Relaxed surfaces of In3Sn3Li2 (I-4m2)

Miller indices refer to the conventional cell with roughly a = 4.7 Å, c = 20.0 Å. A slab's termination, or an adsorbate's site, needn't be the most stable one. Unless it was free, the lattice is the bulk crystal's, which may come from another functional.

A (001) slab (12 In, 8 Li and 12 Sn atoms), relaxed in r2SCAN:
32
Lattice="6.6607 0 0 0 6.6607 0 0 0 34.368" pbc="T T F"
Sn 1.938 2.034 8.371
Sn 4.683 4.776 8.652
In 6.659 0.077 9.045
In 3.243 0.169 10.268
In 0.068 3.325 10.271
Li 3.167 3.259 10.646
Li 5.138 5.233 11.881
Sn 5.062 1.7 12.117
Sn 1.601 5.161 12.099
In 3.31 3.419 13.795
Li 3.264 0.159 13.883
Li 0.072 3.368 13.882
In 0.054 0.14 13.97
Sn 4.975 5.071 15.5
Sn 1.726 1.822 15.615
In 3.392 0.103 17.156
In 6.616 3.434 17.156
Sn 1.622 5.153 18.698
Sn 5.034 1.741 18.813
In 3.294 3.47 20.343
Li 3.277 0.038 20.43
Li 0.084 3.489 20.43
In 0.038 0.089 20.518
Sn 1.747 1.831 22.213
Sn 4.947 5.03 22.196
Li 4.87 1.904 22.433
Li 0.182 6.589 23.667
In 0.107 3.5 24.045
In 3.28 6.656 24.042
In 3.351 3.409 25.267
Sn 5.327 1.446 25.661
Sn 1.41 5.365 25.941

A (001) slab (12 In, 8 Li and 12 Sn atoms), relaxed in r2SCAN with the first 16 atoms held:
32
Lattice="4.7098 0 0 0 9.4197 0 0 0 32.7775" pbc="T T F"
Sn 0 2.355 12.177
Sn 0 7.065 12.177
In 0 0 13.901
Li 2.355 2.355 13.892
In 0 4.71 13.901
Li 2.355 7.065 13.892
Sn 2.355 0 15.594
Sn 2.355 4.71 15.594
In 2.355 2.355 17.184
In 2.355 7.065 17.184
Sn 0 2.355 18.774
Sn 0 7.065 18.774
In 0 0 20.467
Li 2.355 2.355 20.476
In 0 4.71 20.467
Li 2.355 7.065 20.476
In 0 0.947 7.597
In 0 3.76 7.598
Sn 2.355 4.826 8.684
Sn 2.355 9.297 8.676
In 2.355 2.352 10.384
In 2.355 7.064 10.46
Li 0 4.72 10.57
Li 0 9.408 10.567
Sn 2.355 0.075 22.256
Sn 2.355 4.722 22.322
Li 0 2.075 22.536
In 2.355 7.069 24.048
Li 0 4.669 24.131
In 2.355 2.409 24.185
Sn 0 8.596 24.629
Sn 0 1.841 25.799

A (112) slab (12 In, 8 Li and 12 Sn atoms), relaxed in r2SCAN with the first 11 atoms held:
32
Lattice="6.6607 0 0 0 10.5533 0 0 0 25.9446" pbc="T T F"
Li 0 1.022 11.369
In 3.33 1.014 11.366
Sn 4.996 6.417 11.408
Sn 1.665 9.435 12.412
In 0 4.285 12.454
Li 3.33 4.276 12.451
Sn 4.996 2.124 13.49
In 3.33 7.4 13.49
In 0 10.516 14.527
Li 3.33 10.524 14.529
Sn 1.665 5.366 14.569
In 2.213 9.713 7.818
In 0.331 1.522 7.977
Sn 6.349 4.393 8.036
Sn 1.5 6.857 8.198
Li 3.866 2.395 8.415
Sn 4.815 10.386 9.143
In 3.68 5.227 9.193
Sn 1.613 3.282 10.188
In 6.61 8.443 10.22
Li 1.671 6.425 11.221
Li 6.491 3.485 15.519
In 3.461 3.342 15.614
Sn 4.843 8.352 15.757
Sn 1.539 1.315 16.715
In 0.215 6.535 16.719
Li 0.361 9.413 17.541
Li 1.764 4.263 17.816
Sn 4.851 4.717 17.899
In 3.661 10.165 17.934
Sn 2.901 7.337 17.997
In 5.6 1.891 18.177

A (103) slab (9 In, 6 Li and 9 Sn atoms), relaxed in r2SCAN with the first 8 atoms held:
24
Lattice="4.7098 0 0 -2.3549 12.2552 0 0 0 24.0192" pbc="T T F"
In 2.355 4.11 11.05
In 0 8.15 11.019
In 0 0.07 11.081
Sn 0 5.41 11.967
Sn 2.355 9.559 12.012
Sn 2.355 1.453 12.057
Li 2.355 6.8 12.948
Li 0 10.96 13.001
In -0.001 10.959 7.408
In -0.002 2.84 7.544
In 2.353 6.839 7.612
Sn -0.001 0.081 8.028
Sn -0.002 8.239 8.018
Sn 2.353 4.152 8.108
Li 2.353 1.435 9.231
Li 2.354 9.642 9.214
Sn -0.004 3.131 14.801
In 2.351 1.459 14.902
In -0.002 6.033 14.878
In 2.354 9.899 14.912
Li 2.353 4.382 16.003
Sn 2.353 7.193 16.076
Sn -0.003 11.193 16.149
Li -0.001 8.546 16.951

A (101) slab (9 In, 6 Li and 9 Sn atoms), relaxed in r2SCAN with the first 8 atoms held:
24
Lattice="4.7098 0 0 -2.3549 10.2872 0 0 0 27.3072" pbc="T T F"
In 0 5.474 11.755
Sn 2.355 7.122 12.142
In 2.355 1.579 13.258
Sn 0 3.257 13.653
Li 2.355 4.926 14.045
In 2.355 8.131 14.799
Sn 0 9.679 15.163
Li 0 1.048 15.552
Sn 2.35 8.427 7.223
In -0.004 6.906 7.653
Sn -0.004 4.337 9.022
In 2.351 2.781 9.193
Li 2.352 6.086 9.376
In 2.352 9.09 10.017
Sn 2.353 0.317 10.655
Li -0.002 1.977 11.064
In 0.001 4.321 16.372
Sn 2.357 5.979 16.698
In 2.356 0.451 17.934
Sn 0.001 2.157 18.256
Li 2.356 3.71 18.445
In 2.355 7.697 18.913
Sn 0 8.769 20.096
Li 0 0.159 20.265
